Relaxed structures from a DFT study of a Si dangling bond (backed by three N) near the interface of Si3N4 on the polar faces of GaN

They can include metastable forms and reference structures, such as a clean host or a free molecule. Learned potentials proposed many of the starting structures, and made any amorphous part.

A periodic cell (Ga75H20N146Si50, charge -1), relaxed in r2SCAN:
291
Lattice="11.4786 0 0 -0.4415 11.4701 0 -0.2932 -0.2245 23.9293" pbc="T T T"
H 7.226 10.293 0.027
N 10.159 1.227 0.444
N 0.031 6.628 0.55
N 9.182 4.402 0.683
N 6.992 1.951 0.808
N 3.833 2.709 0.841
N 0.759 3.565 0.844
N 6.106 4.979 0.784
N 2.159 8.855 0.837
N 10.532 9.631 0.786
N 4.298 11.091 0.785
N 1.68 0.428 0.855
N 3.044 5.777 0.9
N 8.299 7.345 0.932
N 5.254 8.081 0.91
N 7.412 10.395 1.015
Ga 8.73 2.504 1.236
Ga 10.124 7.831 1.34
Ga 9.224 10.97 1.31
Ga 6.525 0.267 1.45
Ga 3.371 0.905 1.45
Ga 0.398 1.679 1.356
Ga 5.698 3.189 1.369
Ga 10.94 4.871 1.415
Ga 7.814 5.543 1.44
Ga 4.756 6.254 1.408
Ga 1.775 7.029 1.374
Ga 0.834 10.179 1.387
Ga 2.582 4.079 1.467
Ga 3.913 9.336 1.487
Ga 6.99 8.602 1.554
N 0.35 1.739 3.34
N 8.793 2.502 3.269
N 10.963 4.83 3.342
N 10.099 7.844 3.311
N 9.215 10.935 3.297
N 6.528 0.19 3.407
N 3.468 0.944 3.407
N 5.648 3.251 3.366
N 2.565 3.996 3.416
N 7.871 5.545 3.379
N 4.806 6.316 3.398
N 1.684 7.091 3.363
N 3.902 9.363 3.414
N 0.808 10.12 3.365
N 6.997 8.608 3.465
Ga 7.005 1.996 3.946
Ga 1.677 0.449 3.981
Ga 10.084 1.235 3.986
Ga 3.902 2.731 4.022
Ga 0.797 3.507 3.995
Ga 9.203 4.266 3.974
Ga 6.096 5.022 4.005
Ga 3.02 5.804 3.976
Ga -0.06 6.599 4.014
Ga 8.344 7.326 4.009
Ga 2.117 8.861 4.021
Ga 10.523 9.643 3.971
Ga 7.451 10.421 4.002
Ga 5.222 8.079 4.053
Ga 4.338 11.154 4.053
N 7.005 1.984 5.929
N 9.211 4.272 5.934
N 10.524 9.645 5.936
N 1.683 0.455 5.961
N 10.089 1.22 5.956
N 3.897 2.74 5.981
N 0.804 3.508 5.956
N 6.111 5.029 5.96
N 3.015 5.803 5.95
N -0.072 6.581 5.966
N 8.339 7.342 5.957
N 5.222 8.095 5.994
N 2.126 8.874 5.974
N 7.451 10.411 5.959
N 4.338 11.158 6.001
Ga 6.557 0.208 6.593
Ga 3.442 0.964 6.618
Ga 0.375 1.729 6.62
Ga 8.758 2.49 6.581
Ga 5.67 3.241 6.585
Ga 2.573 4.021 6.596
Ga 10.974 4.786 6.588
Ga 7.879 5.55 6.557
Ga 4.78 6.296 6.592
Ga 1.708 7.083 6.59
Ga 10.097 7.875 6.598
Ga 7 8.622 6.572
Ga 3.891 9.369 6.61
Ga 0.804 10.149 6.617
Ga 9.212 10.909 6.606
N 8.757 2.496 8.538
N 5.665 3.236 8.542
N 10.99 4.789 8.544
N 7.878 5.564 8.499
N 4.786 6.287 8.545
N 1.715 7.088 8.536
N 6.995 8.626 8.52
N 6.545 0.193 8.56
N 3.443 0.965 8.578
N 0.386 1.727 8.597
N 2.575 4.018 8.559
N 10.107 7.904 8.551
N 3.89 9.356 8.553
N 0.813 10.147 8.592
N 9.212 10.908 8.571
Ga 9.203 4.3 9.126
Ga -0.056 6.6 9.137
Ga 8.332 7.353 9.119
Ga 5.232 8.081 9.137
Ga 10.084 1.227 9.193
Ga 6.991 1.978 9.185
Ga 3.895 2.75 9.214
Ga 0.831 3.513 9.24
Ga 6.126 5.016 9.154
Ga 3.012 5.799 9.196
Ga 2.132 8.858 9.221
Ga 7.441 10.396 9.186
Ga 4.316 11.141 9.175
Ga 1.704 0.441 9.282
Ga 10.543 9.679 9.283
N 8.345 7.376 11.035
N 10.062 1.242 11.135
N 9.198 4.341 11.051
N 6.141 4.985 11.107
N 3.005 5.802 11.143
N -0.059 6.635 11.058
N 5.246 8.047 11.075
N 4.277 11.094 11.112
N 6.993 1.961 11.155
N 3.895 2.756 11.171
N 0.828 3.527 11.24
N 2.146 8.832 11.18
N 7.429 10.394 11.156
N 1.715 0.426 11.264
N 10.554 9.742 11.318
Ga 6.476 0.156 11.716
Ga 8.774 2.565 11.697
Ga 10.961 4.867 11.653
Ga 7.871 5.623 11.717
Ga 4.798 6.253 11.704
Ga 10.092 7.896 11.733
Ga 6.999 8.586 11.703
Ga 5.667 3.217 11.775
Ga 1.676 7.05 11.817
Ga 3.932 9.283 11.752
Ga 3.487 0.964 11.865
Ga 0.35 1.711 11.853
Ga 2.604 4.053 11.925
Ga 9.127 11 11.87
Ga 0.93 10.103 12.013
H 3.746 1.113 13.442
H 0.207 1.518 13.389
N 6.106 -0.002 13.548
N 8.951 2.95 13.548
N 10.797 5.199 13.585
N 8.085 5.774 13.634
N 5.016 6.104 13.599
N 9.999 7.817 13.63
N 6.987 8.28 13.592
N 1.404 7.124 13.739
N 4.062 8.68 13.743
N 2.954 4.278 13.796
N 9.031 -0.011 13.93
N 5.582 3.133 13.863
H -0.012 4.533 14.005
N 1.57 9.809 13.959
H 6.554 3.383 14.082
Si 9.155 4.571 14.083
H 4.264 9.616 14.128
Si 8.403 7.418 14.154
Si 5.499 7.61 14.198
Si -0.215 6.835 14.268
Si 4.559 4.651 14.356
H 0.456 2.657 14.452
Si 2.387 8.33 14.486
H 9.329 10.962 14.481
Si 5.607 1.328 14.583
Si 6.964 11.171 14.619
Si 8.844 1.711 14.709
N 0.557 3.399 15.148
N 7.266 1.372 15.275
Si 2.181 3.906 15.269
Si 0.899 10.591 15.254
N 1.527 0.799 15.5
N 9.21 4.322 15.748
N 10.675 10.639 15.676
N 3.374 2.735 15.839
N 4.661 0.455 15.9
N 10.108 1.831 15.9
N 5.698 7.648 15.907
N 8.472 7.855 15.859
N 6.595 10.173 15.927
N -0.384 6.784 16.015
N 4.712 4.834 16.083
Si 10.621 3.454 16.175
N 2.809 8.032 16.17
Si -0.096 0.798 16.282
Si 3.026 1.174 16.275
H 9.046 5.106 16.367
N 1.959 5.255 16.395
Si 7.042 8.587 16.448
Si 9.808 7.577 16.905
Si 4.38 7.918 16.91
N 1.292 10.017 16.893
Si 5.277 10.865 16.929
Si 4.546 3.341 16.976
H 6.443 2.068 17.08
Si 3.452 5.392 17.21
Si 0.508 5.747 17.157
Si -0.36 10.191 17.3
N 4.249 9.573 17.521
N 11.085 4.202 17.613
Si 2.516 9.161 17.607
N 5.7 2.364 17.715
H 6.824 6.044 17.835
N 2.591 1.345 17.919
N 10.304 8.911 17.94
N -0.135 0.311 18.001
N 9.406 6.424 18.092
N 4.071 6.692 18.111
N 6.835 0.123 18.182
N 3.498 3.993 18.188
N 7.088 8.773 18.154
H 2.045 0.605 18.333
N 0.613 6.746 18.587
H 8.709 2.143 18.76
Si 7.932 5.976 18.802
Si 2.708 2.713 18.941
Si 7.365 10.368 18.887
N 9.66 2.2 19.113
Si 10.066 3.883 19.052
Si 5.87 1.288 19.171
N 8.366 4.411 19.325
N 2.114 8.845 19.338
Si 10.37 0.678 19.419
Si 10.578 6.501 19.38
N 8.983 10.67 19.494
Si 10.111 9.289 19.648
Si 6.513 8.123 19.724
Si 4.304 6.258 19.854
Si 1.618 7.26 19.944
N 4.975 -0.109 19.96
N 1.358 3.019 19.989
N 3.914 2.249 20.053
N 5.442 4.877 20.144
N 10.953 4.963 20.074
N 7.513 6.863 20.242
N 2.574 5.853 20.271
N 9.909 7.762 20.32
N 4.904 7.925 20.265
N 6.653 9.749 20.325
N 6.434 2.451 20.386
N 2.151 0.316 20.509
Si 7.153 4.013 20.472
Si 1.154 4.648 20.625
N -0.023 9.887 20.592
Si 1.726 10.057 20.59
Si 3.789 0.719 20.801
Si 4.925 3.356 20.792
Si 4.787 9.717 20.815
N 10.997 0.928 21.131
Si 1.139 1.589 21.067
H -0.383 10.701 21.108
Si 8.701 7.365 21.48
H 0.167 8.22 21.518
N 0.715 7.361 21.563
N 3.137 9.861 21.691
Si 7.27 10.095 21.923
N 8.37 0.288 22.139
N 7.388 4.305 22.158
N 0.786 4.823 22.331
N 8.233 8.758 22.318
H 7.562 0.846 22.44
N 4.471 3.652 22.405
N 9.563 6.03 22.367
N 5.536 10.145 22.412
N 4.075 0.935 22.476
Si 9.808 1.261 22.499
N 10.135 3.027 22.525
N 1.667 2.279 22.554
Si -0.156 6.231 22.653
Si 8.953 4.391 22.823
Si 5.65 5.045 22.89
Si 3.436 2.419 23.044
Si 0.382 3.343 23.048
Si 4.053 10.823 22.964
H 1.926 8.625 23.744
H 10.162 9.389 23.694
H 7.931 7.252 23.849
H 5.012 7.828 23.815

A periodic cell (Ga75H20N146Si50, net moment 1 μB), relaxed in r2SCAN:
291
Lattice="11.4786 0 0 -0.4415 11.4701 0 -0.2932 -0.2245 23.9293" pbc="T T T"
H 7.243 10.306 0.022
N 10.16 1.232 0.445
N 0.032 6.63 0.545
N 9.184 4.405 0.686
N 1.685 0.433 0.841
N 6.992 1.968 0.795
N 3.835 2.712 0.842
N 0.762 3.566 0.838
N 6.131 4.99 0.76
N 2.166 8.857 0.83
N 10.539 9.637 0.782
N 4.302 11.092 0.782
N 3.053 5.776 0.864
N 8.306 7.358 0.927
N 5.265 8.079 0.885
N 7.417 10.406 1.011
Ga 8.737 2.501 1.251
Ga 10.135 7.841 1.347
Ga 9.232 10.973 1.317
Ga 6.528 0.276 1.447
Ga 0.402 1.679 1.36
Ga 5.689 3.172 1.404
Ga 10.95 4.875 1.42
Ga 4.749 6.265 1.406
Ga 1.782 7.03 1.366
Ga 0.841 10.183 1.385
Ga 3.371 0.9 1.458
Ga 2.582 4.086 1.466
Ga 7.846 5.564 1.456
Ga 3.917 9.337 1.489
Ga 6.998 8.615 1.555
N 0.355 1.742 3.337
N 8.796 2.505 3.268
N 10.967 4.833 3.34
N 10.106 7.848 3.31
N 9.22 10.939 3.296
N 6.532 0.198 3.4
N 3.473 0.948 3.407
N 5.653 3.262 3.366
N 2.569 4.003 3.408
N 7.875 5.551 3.378
N 4.814 6.318 3.379
N 1.692 7.091 3.351
N 3.909 9.364 3.408
N 0.814 10.124 3.36
N 7.001 8.614 3.46
Ga 1.68 0.451 3.989
Ga 10.091 1.238 3.991
Ga 7.011 1.998 3.958
Ga 3.9 2.735 4.028
Ga 0.802 3.51 3.998
Ga 9.21 4.269 3.981
Ga 6.101 5.032 4.016
Ga 3.024 5.808 3.982
Ga -0.053 6.603 4.016
Ga 8.351 7.336 4.014
Ga 2.122 8.863 4.02
Ga 10.53 9.648 3.975
Ga 7.455 10.428 4.005
Ga 5.229 8.083 4.055
Ga 4.344 11.157 4.055
N 7.007 1.988 5.93
N 9.214 4.276 5.933
N 3.022 5.806 5.947
N 10.528 9.648 5.935
N 1.687 0.458 5.961
N 10.092 1.224 5.955
N 3.902 2.744 5.978
N 0.808 3.511 5.954
N 6.114 5.034 5.959
N -0.067 6.584 5.963
N 8.343 7.345 5.956
N 5.226 8.096 5.989
N 2.13 8.877 5.969
N 7.454 10.415 5.957
N 4.343 11.16 5.998
Ga 6.559 0.21 6.598
Ga 3.446 0.966 6.621
Ga 0.379 1.732 6.624
Ga 8.762 2.494 6.585
Ga 5.673 3.245 6.591
Ga 2.576 4.025 6.6
Ga 10.979 4.789 6.591
Ga 7.883 5.554 6.562
Ga 4.784 6.3 6.599
Ga 1.712 7.087 6.593
Ga 10.103 7.879 6.601
Ga 7.003 8.626 6.575
Ga 3.894 9.371 6.611
Ga 0.808 10.152 6.621
Ga 9.216 10.912 6.609
N 8.759 2.498 8.538
N 5.667 3.238 8.543
N 10.992 4.791 8.543
N 7.88 5.566 8.499
N 4.789 6.289 8.546
N 1.718 7.09 8.535
N 6.997 8.628 8.519
N 6.548 0.195 8.56
N 3.446 0.968 8.577
N 0.389 1.729 8.597
N 2.577 4.02 8.558
N 10.109 7.905 8.55
N 3.892 9.358 8.551
N 0.817 10.15 8.592
N 9.215 10.91 8.57
Ga 9.205 4.302 9.128
Ga -0.054 6.602 9.139
Ga 8.335 7.355 9.121
Ga 5.234 8.083 9.14
Ga 10.086 1.228 9.196
Ga 6.993 1.98 9.188
Ga 3.898 2.752 9.217
Ga 0.834 3.515 9.242
Ga 6.129 5.018 9.157
Ga 3.014 5.801 9.199
Ga 2.134 8.86 9.223
Ga 7.444 10.398 9.187
Ga 4.319 11.142 9.176
Ga 1.707 0.444 9.284
Ga 10.546 9.681 9.284
N 8.346 7.377 11.036
N 10.064 1.243 11.136
N 9.199 4.341 11.052
N 6.143 4.986 11.108
N 3.006 5.802 11.145
N -0.058 6.635 11.058
N 5.247 8.047 11.077
N 4.278 11.094 11.112
N 6.994 1.961 11.156
N 3.897 2.758 11.172
N 0.829 3.528 11.24
N 2.147 8.833 11.18
N 7.431 10.394 11.156
N 1.719 0.429 11.268
N 10.555 9.743 11.318
Ga 6.477 0.155 11.714
Ga 8.774 2.565 11.698
Ga 10.961 4.868 11.653
Ga 7.872 5.623 11.716
Ga 4.798 6.252 11.705
Ga 10.093 7.898 11.733
Ga 6.999 8.587 11.704
Ga 5.669 3.218 11.776
Ga 1.676 7.051 11.817
Ga 3.933 9.283 11.751
Ga 3.492 0.965 11.864
Ga 0.351 1.712 11.854
Ga 2.604 4.053 11.925
Ga 9.128 11 11.868
Ga 0.93 10.104 12.011
H 3.775 1.121 13.446
H 0.207 1.52 13.391
N 6.103 -0.014 13.546
N 8.946 2.948 13.55
N 10.794 5.198 13.586
N 8.083 5.774 13.633
N 5.014 6.099 13.602
N 9.999 7.818 13.63
N 6.985 8.28 13.594
N 1.404 7.122 13.741
N 4.06 8.677 13.745
N 2.952 4.271 13.8
N 9.027 -0.012 13.932
N 5.58 3.131 13.864
H -0.013 4.533 14.004
N 1.569 9.81 13.961
H 6.552 3.378 14.087
Si 9.151 4.57 14.082
Si 8.402 7.417 14.15
H 4.265 9.615 14.126
Si 5.497 7.606 14.196
Si -0.216 6.834 14.266
Si 4.558 4.645 14.356
H 0.449 2.656 14.452
Si 2.386 8.331 14.483
H 9.325 10.961 14.481
Si 5.594 1.32 14.571
Si 6.96 11.166 14.617
Si 8.834 1.709 14.709
N 0.552 3.395 15.153
N 7.254 1.366 15.275
Si 2.176 3.9 15.269
Si 0.895 10.592 15.254
N 1.52 0.799 15.505
N 9.204 4.323 15.749
N 10.67 10.637 15.679
N 3.368 2.731 15.849
N 4.655 0.448 15.902
N 10.096 1.83 15.908
N 5.695 7.641 15.907
N 8.47 7.853 15.857
N 6.59 10.166 15.927
N -0.385 6.783 16.016
N 4.712 4.825 16.088
Si 10.614 3.454 16.173
N 2.806 8.033 16.173
Si -0.104 0.798 16.281
Si 3.02 1.168 16.279
H 9.044 5.112 16.361
N 1.956 5.247 16.402
Si 7.039 8.58 16.444
Si 9.807 7.578 16.899
Si 4.377 7.919 16.905
N 1.29 10.022 16.897
Si 5.272 10.856 16.918
Si 4.541 3.333 16.98
H 6.424 2.049 17.062
Si 3.452 5.386 17.206
Si 0.503 5.745 17.155
Si -0.362 10.191 17.3
N 4.249 9.569 17.533
N 11.075 4.202 17.614
Si 2.512 9.16 17.604
N 5.698 2.351 17.718
H 6.81 6.038 17.84
N 2.592 1.344 17.927
N 10.305 8.908 17.942
N -0.144 0.309 18.004
N 9.398 6.427 18.089
N 4.069 6.689 18.107
N 6.855 0.111 18.173
N 3.504 3.993 18.201
N 7.086 8.758 18.156
H 2.048 0.603 18.342
H 8.745 2.13 18.648
N 0.606 6.739 18.591
Si 7.927 5.984 18.796
Si 2.674 2.723 18.936
Si 7.373 10.352 18.883
N 9.643 2.197 19.121
Si 10.063 3.877 19.051
Si 5.913 1.265 19.151
N 8.355 4.417 19.332
N 2.109 8.842 19.339
Si 10.363 0.676 19.42
Si 10.567 6.503 19.374
N 8.98 10.663 19.505
Si 10.112 9.288 19.646
Si 6.504 8.117 19.724
Si 4.277 6.273 19.836
Si 1.606 7.261 19.945
N 4.978 -0.075 19.954
N 1.301 3.02 19.966
N 3.817 2.289 20.119
N 10.928 4.968 20.077
N 5.429 4.902 20.195
N 7.502 6.853 20.249
N 2.566 5.853 20.276
N 9.901 7.762 20.32
N 4.897 7.917 20.281
N 6.642 9.747 20.32
N 6.401 2.465 20.367
Si 7.123 4.024 20.439
N 2.143 0.312 20.51
Si 1.125 4.646 20.615
N -0.027 9.881 20.601
Si 1.719 10.056 20.587
Si 3.776 0.731 20.798
Si 4.896 3.357 20.761
Si 4.782 9.729 20.808
N 10.989 0.929 21.136
Si 1.13 1.59 21.055
H -0.387 10.695 21.116
Si 8.696 7.365 21.474
H 0.165 8.226 21.525
N 0.706 7.363 21.566
N 3.139 9.869 21.68
Si 7.262 10.089 21.919
N 8.365 0.28 22.149
N 7.373 4.288 22.172
N 0.775 4.824 22.325
N 8.209 8.742 22.322
N 4.513 3.62 22.418
N 9.55 6.021 22.366
N 5.532 10.143 22.408
H 7.565 0.818 22.505
N 4.076 0.931 22.475
Si 9.805 1.254 22.501
N 1.673 2.292 22.54
N 10.126 3.028 22.522
Si -0.16 6.233 22.652
Si 8.975 4.39 22.838
Si 5.78 4.734 22.928
Si 0.381 3.347 23.046
Si 4.052 10.821 22.962
Si 3.421 2.394 23.051
H 1.93 8.63 23.737
H 10.173 9.396 23.69
H 7.956 7.283 23.845
H 5.013 7.903 23.793

A periodic cell (Ga75H20N146Si50, net moment 1 μB), relaxed in r2SCAN:
291
Lattice="11.4786 0 0 -0.4415 11.4701 0 -0.2932 -0.2245 23.9293" pbc="T T T"
N 10.143 1.244 0.427
N 6.906 2.334 0.519
N 0.045 6.647 0.532
N 9.225 4.442 0.682
N 1.664 0.431 0.83
N 0.766 3.569 0.841
N 6.17 4.921 0.767
N 3.056 5.767 0.847
N 5.272 8.08 0.837
N 2.168 8.867 0.823
N 10.522 9.65 0.775
N 4.291 11.089 0.768
N 3.8 2.691 0.873
N 8.295 7.383 0.916
N 7.392 10.488 0.979
Ga 8.76 2.561 1.232
Ga 6.489 0.372 1.343
Ga 4.781 6.239 1.306
Ga 10.133 7.852 1.342
Ga 9.226 10.998 1.32
Ga 0.391 1.685 1.364
Ga 10.977 4.902 1.427
Ga 1.797 7.038 1.361
Ga 0.827 10.181 1.384
Ga 3.341 0.877 1.479
Ga 2.56 4.093 1.475
Ga 7.854 5.586 1.46
Ga 6.988 8.66 1.527
Ga 3.924 9.327 1.486
Ga 5.538 3.225 1.632
N 8.759 2.522 3.231
N 6.526 0.267 3.314
N 0.344 1.754 3.337
N 10.968 4.845 3.343
N 4.824 6.324 3.326
N 1.698 7.099 3.343
N 10.107 7.859 3.302
N 9.215 10.953 3.29
N 3.455 0.954 3.419
N 2.566 4.012 3.415
N 7.876 5.573 3.381
N 6.997 8.645 3.432
N 3.913 9.377 3.398
N 0.809 10.13 3.356
N 5.632 3.268 3.489
Ga 1.661 0.452 4.002
Ga 10.076 1.254 3.982
Ga 7.019 2.006 4.013
Ga 0.794 3.522 4.01
Ga 9.206 4.288 3.981
Ga 6.106 5.08 4.043
Ga 3.039 5.822 3.971
Ga -0.049 6.617 4.017
Ga 8.35 7.365 4.008
Ga 5.23 8.087 4.035
Ga 2.122 8.873 4.018
Ga 10.524 9.657 3.976
Ga 7.441 10.462 3.976
Ga 4.349 11.174 4.037
Ga 3.85 2.73 4.088
N 10.086 1.239 5.947
N 9.211 4.284 5.932
N 3.026 5.815 5.941
N 8.34 7.36 5.949
N 10.525 9.659 5.934
N 7.443 10.432 5.934
N 1.681 0.464 5.968
N 7.006 1.996 5.956
N 3.889 2.749 6.015
N 0.807 3.52 5.962
N 6.113 5.049 5.974
N -0.066 6.594 5.962
N 5.226 8.102 5.973
N 2.13 8.886 5.965
N 4.347 11.172 5.983
Ga 6.556 0.213 6.612
Ga 3.441 0.963 6.636
Ga 0.374 1.74 6.631
Ga 8.767 2.506 6.6
Ga 5.668 3.259 6.607
Ga 2.568 4.041 6.617
Ga 10.977 4.8 6.595
Ga 7.886 5.569 6.569
Ga 4.78 6.316 6.608
Ga 1.714 7.095 6.592
Ga 10.1 7.889 6.601
Ga 7 8.64 6.567
Ga 3.897 9.38 6.603
Ga 0.804 10.157 6.626
Ga 9.208 10.923 6.601
N 8.76 2.504 8.548
N 10.992 4.798 8.547
N 7.881 5.574 8.505
N 1.718 7.095 8.536
N 6.996 8.636 8.514
N 3.893 9.364 8.546
N 6.546 0.2 8.568
N 3.445 0.97 8.588
N 0.388 1.734 8.604
N 5.666 3.245 8.554
N 2.575 4.029 8.571
N 4.787 6.298 8.553
N 10.109 7.911 8.551
N 0.817 10.155 8.598
N 9.213 10.917 8.566
Ga 9.206 4.309 9.135
Ga -0.053 6.609 9.141
Ga 8.334 7.364 9.123
Ga 5.236 8.092 9.143
Ga 10.086 1.231 9.201
Ga 6.993 1.985 9.195
Ga 3.896 2.756 9.224
Ga 0.831 3.52 9.25
Ga 6.129 5.027 9.162
Ga 3.013 5.809 9.208
Ga 2.136 8.865 9.223
Ga 7.445 10.402 9.19
Ga 4.318 11.144 9.184
Ga 1.706 0.448 9.293
Ga 10.544 9.686 9.284
N 8.348 7.379 11.039
N 10.067 1.243 11.142
N 9.2 4.341 11.059
N 6.144 4.988 11.113
N -0.056 6.637 11.062
N 5.249 8.049 11.081
N 4.279 11.094 11.12
N 6.995 1.961 11.163
N 3.898 2.76 11.181
N 0.83 3.529 11.248
N 3.007 5.804 11.154
N 2.15 8.834 11.183
N 7.434 10.394 11.159
N 1.724 0.432 11.281
N 10.559 9.745 11.322
Ga 6.481 0.153 11.717
Ga 8.776 2.564 11.702
Ga 10.963 4.87 11.656
Ga 7.874 5.625 11.718
Ga 4.8 6.253 11.709
Ga 10.096 7.9 11.735
Ga 7.002 8.588 11.708
Ga 5.672 3.221 11.78
Ga 1.677 7.053 11.821
Ga 3.935 9.282 11.756
Ga 3.498 0.968 11.869
Ga 0.352 1.714 11.861
Ga 2.605 4.054 11.931
Ga 9.131 10.999 11.871
Ga 0.933 10.104 12.013
H 0.208 1.528 13.401
N 6.105 -0.027 13.548
H 3.813 1.129 13.459
N 8.947 2.942 13.556
N 10.797 5.192 13.591
N 8.086 5.768 13.636
N 5.015 6.092 13.606
N 10.003 7.812 13.634
N 6.988 8.273 13.598
N 1.407 7.118 13.747
N 2.955 4.263 13.809
N 4.065 8.669 13.751
N 9.026 -0.015 13.94
N 5.583 3.127 13.869
H -0.01 4.527 14.006
N 1.582 9.807 13.964
H 6.555 3.37 14.094
Si 9.153 4.564 14.085
H 4.27 9.608 14.129
Si 8.406 7.41 14.15
Si 5.501 7.598 14.198
Si -0.213 6.826 14.268
Si 4.563 4.637 14.36
H 0.447 2.655 14.453
Si 2.392 8.324 14.486
H 9.326 10.956 14.484
Si 5.583 1.309 14.563
Si 6.961 11.16 14.621
Si 8.832 1.702 14.714
N 0.555 3.388 15.161
N 7.249 1.359 15.278
Si 2.18 3.889 15.275
Si 0.906 10.589 15.254
N 1.528 0.796 15.518
N 10.679 10.631 15.675
N 9.204 4.316 15.753
N 4.656 0.435 15.909
N 10.095 1.822 15.914
N 3.374 2.722 15.859
N 5.699 7.628 15.911
N 8.475 7.841 15.859
N 6.594 10.153 15.929
N -0.383 6.768 16.02
N 4.718 4.816 16.093
Si 10.613 3.445 16.177
N 2.813 8.02 16.177
Si -0.1 0.791 16.28
Si 3.028 1.16 16.294
H 9.047 5.106 16.364
N 1.962 5.233 16.412
Si 7.044 8.567 16.442
Si 9.809 7.562 16.901
Si 4.385 7.904 16.911
N 1.298 10.015 16.896
Si 5.273 10.841 16.914
Si 4.549 3.324 16.985
H 6.421 2.029 17.053
Si 3.459 5.375 17.212
Si 0.506 5.732 17.157
Si -0.356 10.181 17.294
N 4.257 9.556 17.54
N 11.072 4.191 17.62
Si 2.517 9.147 17.598
N 5.708 2.34 17.721
H 6.808 6.014 17.861
N 10.314 8.895 17.936
N -0.137 0.3 18.001
N 2.621 1.338 17.95
N 9.396 6.415 18.097
N 4.079 6.675 18.115
N 6.865 0.095 18.168
N 3.518 3.984 18.211
N 7.096 8.739 18.156
H 2.071 0.599 18.361
H 8.759 2.119 18.622
N 0.61 6.724 18.593
Si 7.93 5.968 18.813
Si 7.383 10.335 18.874
Si 2.68 2.725 18.952
Si 5.936 1.247 19.139
N 9.642 2.185 19.124
Si 10.07 3.865 19.061
N 2.113 8.827 19.327
Si 10.37 0.665 19.412
N 8.36 4.409 19.371
Si 10.571 6.494 19.376
N 8.987 10.65 19.491
Si 10.118 9.278 19.637
Si 6.508 8.104 19.723
Si 4.29 6.247 19.842
Si 1.616 7.246 19.938
N 4.977 -0.062 19.95
N 1.28 3.012 19.955
N 10.929 4.961 20.084
N 3.77 2.33 20.2
N 5.436 4.886 20.227
N 2.573 5.836 20.276
N 7.503 6.842 20.265
N 9.905 7.757 20.318
N 4.904 7.898 20.283
N 6.638 9.739 20.311
N 6.397 2.439 20.367
N 2.148 0.297 20.503
Si 7.122 3.999 20.461
Si 1.124 4.637 20.613
N -0.022 9.871 20.59
Si 1.721 10.04 20.571
Si 3.773 0.739 20.797
Si 4.909 3.355 20.808
Si 4.779 9.712 20.791
Si 1.138 1.583 21.045
N 11.001 0.919 21.123
H -0.379 10.685 21.107
Si 8.703 7.367 21.473
H 0.176 8.222 21.513
N 0.714 7.356 21.554
N 3.134 9.82 21.662
Si 7.26 10.083 21.908
N 8.373 0.279 22.102
H 7.55 0.882 22.184
N 7.457 4.077 22.221
N 0.789 4.822 22.325
N 8.214 8.746 22.318
N 9.555 6.012 22.354
N 5.523 10.125 22.394
N 4.037 0.861 22.486
Si 9.825 1.244 22.488
N 1.695 2.291 22.534
N 10.18 3.017 22.52
N 4.667 3.436 22.508
Si -0.144 6.235 22.648
Si 9.052 4.374 22.835
Si 4.022 10.762 22.946
Si 0.41 3.343 23.05
Si 3.419 2.325 23.074
Si 6.179 3.596 23.334
H 5.018 7.958 23.749
H 1.927 8.637 23.729
H 10.161 9.411 23.683
H 7.95 7.291 23.832
H 6.971 10.135 23.916
